Relaxed structures: Ni(111) on Al2O3(01−12) (corundum structure)

The metal film is strained to fit the substrate, and the learned potential PET-MAD placed it. DFT then relaxed the substrate's upper half and the film's two nearest planes, with the rest of the film rigid.

The substrate's slab alone (36 Al and 54 O atoms), relaxed in r2SCAN+rVV10:
90
Lattice="4.7521 0 0 0 15.3615 0 0 0 27.9903" pbc="T T F"
O 0.765 1.453 5.5
O 1.61 4.013 5.5
O 0.765 6.573 5.5
O 1.61 9.133 5.5
O 0.765 11.694 5.5
O 1.61 14.254 5.5
Al 2.241 0.559 5.905
Al 0.134 3.12 5.905
Al 2.241 5.68 5.905
Al 0.134 8.24 5.905
Al 2.241 10.8 5.905
Al 0.134 13.361 5.905
O 3.305 2.035 6.42
O 3.822 4.595 6.42
O 3.305 7.155 6.42
O 3.822 9.716 6.42
O 3.305 12.276 6.42
O 3.822 14.836 6.42
Al 4.736 0.916 7.186
Al 2.391 3.477 7.186
Al 4.736 6.037 7.186
Al 2.391 8.597 7.186
Al 4.736 11.157 7.186
Al 2.391 13.718 7.186
O 1.642 0.176 7.635
O 0.733 2.736 7.635
O 1.642 5.297 7.635
O 0.733 7.857 7.635
O 1.642 10.417 7.635
O 0.733 12.977 7.635
O 4.014 1.002 8.912
O 3.113 3.562 8.912
O 4.014 6.122 8.912
O 3.113 8.683 8.912
O 4.014 11.243 8.912
O 3.113 13.803 8.912
Al 2.374 0.23 9.304
Al 0.002 2.791 9.304
Al 2.374 5.351 9.304
Al 0.002 7.911 9.304
Al 2.374 10.471 9.304
Al 0.002 13.032 9.304
O 1.456 1.672 9.998
O 0.92 4.233 9.999
O 1.456 6.793 9.998
O 0.92 9.353 9.999
O 1.456 11.913 9.998
O 0.92 14.474 9.999
Al 0.002 0.554 10.691
Al 2.374 3.115 10.691
Al 0.002 5.675 10.691
Al 2.374 8.235 10.691
Al 0.002 10.795 10.691
Al 2.374 13.356 10.691
O 4.014 2.343 11.082
O 3.113 4.903 11.082
O 4.014 7.463 11.082
O 3.113 10.024 11.082
O 4.014 12.584 11.082
O 3.113 15.144 11.082
O 0.733 0.609 12.359
O 1.643 3.169 12.359
O 0.733 5.729 12.359
O 1.643 8.289 12.359
O 0.733 10.849 12.359
O 1.643 13.41 12.359
Al 4.736 2.429 12.808
Al 2.391 4.989 12.808
Al 4.736 7.549 12.808
Al 2.391 10.109 12.808
Al 4.736 12.67 12.808
Al 2.391 15.23 12.808
O 3.305 1.31 13.573
O 3.822 3.87 13.573
O 3.305 6.431 13.573
O 3.822 8.991 13.573
O 3.305 11.551 13.573
O 3.822 14.111 13.573
Al 0.134 0.226 14.088
Al 2.241 2.786 14.088
Al 0.134 5.346 14.088
Al 2.241 7.906 14.088
Al 0.134 10.467 14.088
Al 2.241 13.027 14.088
O 0.765 1.893 14.493
O 1.61 4.453 14.493
O 0.765 7.013 14.493
O 1.61 9.574 14.493
O 0.765 12.134 14.493
O 1.61 14.694 14.493

The strained film alone (56 Ni atoms), relaxed in r2SCAN+rVV10:
56
Lattice="4.7521 0 0 0 15.3615 0 0 0 27.9903" pbc="T T F"
Ni 1.659 0.401 16.835
Ni 4.035 0.401 16.835
Ni 0.641 2.595 16.835
Ni 3.017 2.595 16.835
Ni 1.999 4.79 16.835
Ni 4.375 4.79 16.835
Ni 0.98 6.984 16.835
Ni 3.356 6.984 16.835
Ni 2.338 9.179 16.835
Ni 4.714 9.179 16.835
Ni 1.32 11.373 16.835
Ni 3.696 11.373 16.835
Ni 0.301 13.568 16.835
Ni 2.677 13.568 16.835
Ni 0.478 1.176 18.81
Ni 2.854 1.176 18.81
Ni 1.836 3.371 18.81
Ni 4.212 3.371 18.81
Ni 0.817 5.565 18.81
Ni 3.193 5.565 18.81
Ni 2.175 7.76 18.81
Ni 4.551 7.76 18.81
Ni 1.157 9.954 18.81
Ni 3.533 9.954 18.81
Ni 0.138 12.149 18.81
Ni 2.514 12.149 18.81
Ni 1.496 14.343 18.81
Ni 3.872 14.343 18.81
Ni 1.669 1.95 20.792
Ni 4.045 1.95 20.792
Ni 0.651 4.144 20.792
Ni 3.027 4.144 20.792
Ni 2.009 6.339 20.792
Ni 4.385 6.339 20.792
Ni 0.99 8.533 20.792
Ni 3.366 8.533 20.792
Ni 2.348 10.728 20.792
Ni 4.724 10.728 20.792
Ni 1.33 12.922 20.792
Ni 3.706 12.922 20.792
Ni 0.311 15.117 20.792
Ni 2.688 15.117 20.792
Ni 1.556 0.487 22.794
Ni 3.932 0.487 22.794
Ni 0.538 2.681 22.794
Ni 2.914 2.681 22.794
Ni 1.895 4.876 22.794
Ni 4.271 4.876 22.794
Ni 0.877 7.07 22.794
Ni 3.253 7.07 22.794
Ni 2.235 9.265 22.794
Ni 4.611 9.265 22.794
Ni 1.217 11.459 22.794
Ni 3.593 11.459 22.794
Ni 0.198 13.654 22.794
Ni 2.574 13.654 22.794
